Relaxed structures: Fm-3m Ir(110) on I4/mcm AgAuF4(110)

4 cells of Ir(110) on 1 of AgAuF4(110), with [1-11] along [1-11]; the film is strained by +3.8% and −0.3% in the plane and −0.8% along its normal. The learned potential PET-MAD placed the film on the substrate, for up to three pairs of terminations. DFT then relaxed up to 6 Å on each side of the interface, with the rest of the substrate held and the rest of the film rigid, and the same atoms of each slab alone.

The interface (12 Ag, 12 Au, 48 F and 36 Ir atoms), relaxed in r2SCAN+rVV10:
108
Lattice="6.7072 0 0 -1.9926 6.4043 0 0 0 50.4" pbc="T T F"
Ag 4.521 1.568 7.383
F 2.365 0.949 7.554
F -0.034 2.221 7.562
Au 1.173 1.593 8.968
F 3.889 2.894 9.233
F 1.647 4.414 9.223
Au 3.541 4.793 9.241
F -1.272 5.17 9.232
F 5.193 0.291 9.259
F 2.337 0.911 10.379
F 0.031 2.292 10.388
Ag 0.188 4.803 11.101
Ag 4.532 1.603 11.23
F 4.665 3.996 11.826
F 2.409 5.611 11.826
F 5.947 1.302 13.197
Au 1.179 1.601 13.197
F 3.117 1.901 13.197
F 0.889 3.541 13.197
Au 3.536 4.803 13.197
F -0.524 6.065 13.197
F 4.65 3.983 14.587
F 2.422 5.624 14.587
Ag 4.532 1.601 15.185
Ag 0.182 4.803 15.185
F 2.293 0.781 15.783
F 0.064 2.421 15.783
F 5.239 0.339 17.173
Au 1.179 1.601 17.173
F 3.826 2.863 17.173
F 1.597 4.504 17.173
Au 3.536 4.803 17.173
F -1.233 5.103 17.173
F 2.293 0.781 18.564
F 0.064 2.421 18.564
Ag 4.532 1.601 19.161
Ag 0.182 4.803 19.161
F 4.65 3.983 19.759
F 2.422 5.624 19.759
F 5.947 1.302 21.149
Au 1.179 1.601 21.149
F 3.117 1.901 21.149
F 0.889 3.541 21.149
Au 3.536 4.803 21.149
F -0.524 6.065 21.149
F 4.65 3.983 22.54
F 2.422 5.624 22.54
Ag 4.532 1.601 23.138
Ag 0.182 4.803 23.138
F 2.293 0.781 23.735
F 0.064 2.421 23.735
F 5.239 0.339 25.126
Au 1.179 1.601 25.126
F 3.826 2.863 25.126
F 1.597 4.504 25.126
Au 3.536 4.803 25.126
F -1.233 5.103 25.126
F 0.058 2.539 26.409
F 2.224 0.778 26.555
Ag 4.523 1.53 27.047
Ag 0.197 4.753 27.17
F 3.53 3.315 27.907
F 2.214 5.772 27.929
F 6.226 1.166 28.46
F 0.908 3.438 29.215
Au 3.514 4.837 29.203
F -0.433 5.876 29.257
Au 1.242 1.457 29.353
F 2.98 1.594 30.442
F 4.832 3.778 30.468
F 3.507 6.365 30.605
Ag 0.773 4.906 30.949
Ir 2.74 0.996 32.448
Ir 0.598 2.552 32.503
Ir 5.133 4.159 32.467
Ir 2.955 5.762 32.476
Ir 0.493 0.169 33.684
Ir 5.038 1.769 33.701
Ir 2.881 3.368 33.691
Ir 0.69 4.986 33.721
Ir 2.775 0.974 35.023
Ir 5.123 4.159 35.038
Ir 2.958 5.78 35.035
Ir 0.604 2.571 35.059
Ir 0.505 0.162 36.411
Ir 5.034 1.766 36.422
Ir 2.865 3.371 36.413
Ir 0.688 4.976 36.403
Ir 2.771 0.967 37.744
Ir 0.596 2.568 37.744
Ir 5.128 4.169 37.744
Ir 2.954 5.77 37.744
Ir 0.505 0.166 39.059
Ir 5.037 1.767 39.059
Ir 2.862 3.368 39.059
Ir 0.687 4.969 39.059
Ir 2.771 0.969 40.419
Ir 0.596 2.57 40.419
Ir 5.129 4.171 40.419
Ir 2.954 5.772 40.419
Ir 0.508 0.167 41.828
Ir 5.04 1.768 41.828
Ir 2.865 3.369 41.828
Ir 0.69 4.97 41.828
Ir 2.776 0.965 42.975
Ir 0.601 2.566 42.975
Ir 5.133 4.167 42.975
Ir 2.958 5.768 42.975

The slab of I4/mcm AgAuF4(110) alone (12 Ag, 12 Au and 48 F atoms), relaxed in r2SCAN+rVV10:
72
Lattice="6.7072 0 0 -1.9926 6.4043 0 0 0 38.4" pbc="T T F"
Ag 4.521 1.568 7.422
F 2.365 0.949 7.593
F -0.034 2.221 7.601
Au 1.173 1.593 9.007
F 5.193 0.291 9.299
F 3.889 2.894 9.272
F 1.647 4.414 9.262
Au 3.541 4.793 9.28
F -1.272 5.17 9.271
F 2.337 0.911 10.418
F 0.031 2.292 10.427
Ag 0.188 4.803 11.14
Ag 4.532 1.603 11.269
F 4.665 3.996 11.865
F 2.409 5.611 11.865
F 5.947 1.302 13.236
Au 1.179 1.601 13.236
F 3.117 1.901 13.236
F 0.889 3.541 13.236
Au 3.536 4.803 13.236
F -0.524 6.065 13.236
F 4.65 3.983 14.627
F 2.422 5.624 14.627
Ag 4.532 1.601 15.224
Ag 0.182 4.803 15.224
F 2.293 0.781 15.822
F 0.064 2.421 15.822
F 5.239 0.339 17.212
Au 1.179 1.601 17.212
F 3.826 2.863 17.212
F 1.597 4.504 17.212
Au 3.536 4.803 17.212
F -1.233 5.103 17.212
F 2.293 0.781 18.603
F 0.064 2.421 18.603
Ag 4.532 1.601 19.2
Ag 0.182 4.803 19.2
F 4.65 3.983 19.798
F 2.422 5.624 19.798
F 5.947 1.302 21.189
Au 1.179 1.601 21.189
F 3.117 1.901 21.189
F 0.889 3.541 21.189
Au 3.536 4.803 21.189
F -0.524 6.065 21.189
F 4.65 3.983 22.579
F 2.422 5.624 22.579
Ag 4.532 1.601 23.177
Ag 0.182 4.803 23.177
F 2.293 0.781 23.774
F 0.064 2.421 23.774
F 5.239 0.339 25.165
Au 1.179 1.601 25.165
F 3.826 2.863 25.165
F 1.597 4.504 25.165
Au 3.536 4.803 25.165
F -1.233 5.103 25.165
F 2.301 0.792 26.541
F 0.057 2.411 26.541
Ag 0.181 4.802 27.119
Ag 4.531 1.603 27.22
F 2.382 5.503 27.943
F 4.689 4.1 27.953
F 5.985 1.248 29.102
Au 1.181 1.6 29.089
F 3.083 1.95 29.11
F 0.835 3.505 29.091
F -0.468 6.098 29.088
Au 3.532 4.805 29.355
F 4.731 4.176 30.769
F 2.324 5.442 30.758
Ag 0.176 4.801 30.945

The strained slab of Fm-3m Ir(110) alone (36 Ir atoms), relaxed in r2SCAN+rVV10:
36
Lattice="6.7072 0 0 -1.9926 6.4043 0 0 0 24" pbc="T T F"
Ir 2.769 0.976 6.783
Ir 0.594 2.577 6.783
Ir 5.126 4.178 6.783
Ir 2.951 5.779 6.783
Ir 0.504 0.175 7.931
Ir 5.036 1.776 7.931
Ir 2.861 3.377 7.931
Ir 0.686 4.978 7.931
Ir 2.769 0.976 9.34
Ir 0.595 2.577 9.34
Ir 5.127 4.178 9.34
Ir 2.952 5.779 9.34
Ir 0.503 0.176 10.676
Ir 5.035 1.777 10.676
Ir 2.86 3.378 10.676
Ir 0.685 4.979 10.676
Ir 2.769 0.976 12.005
Ir 0.594 2.577 12.005
Ir 5.126 4.178 12.005
Ir 2.951 5.779 12.005
Ir 0.502 0.175 13.32
Ir 5.035 1.776 13.32
Ir 2.86 3.377 13.32
Ir 0.685 4.978 13.32
Ir 2.769 0.978 14.681
Ir 0.594 2.579 14.681
Ir 5.126 4.18 14.681
Ir 2.951 5.781 14.681
Ir 0.506 0.175 16.089
Ir 5.038 1.776 16.089
Ir 2.863 3.378 16.089
Ir 0.688 4.979 16.089
Ir 2.774 0.974 17.236
Ir 0.599 2.575 17.236
Ir 5.131 4.176 17.236
Ir 2.956 5.777 17.236
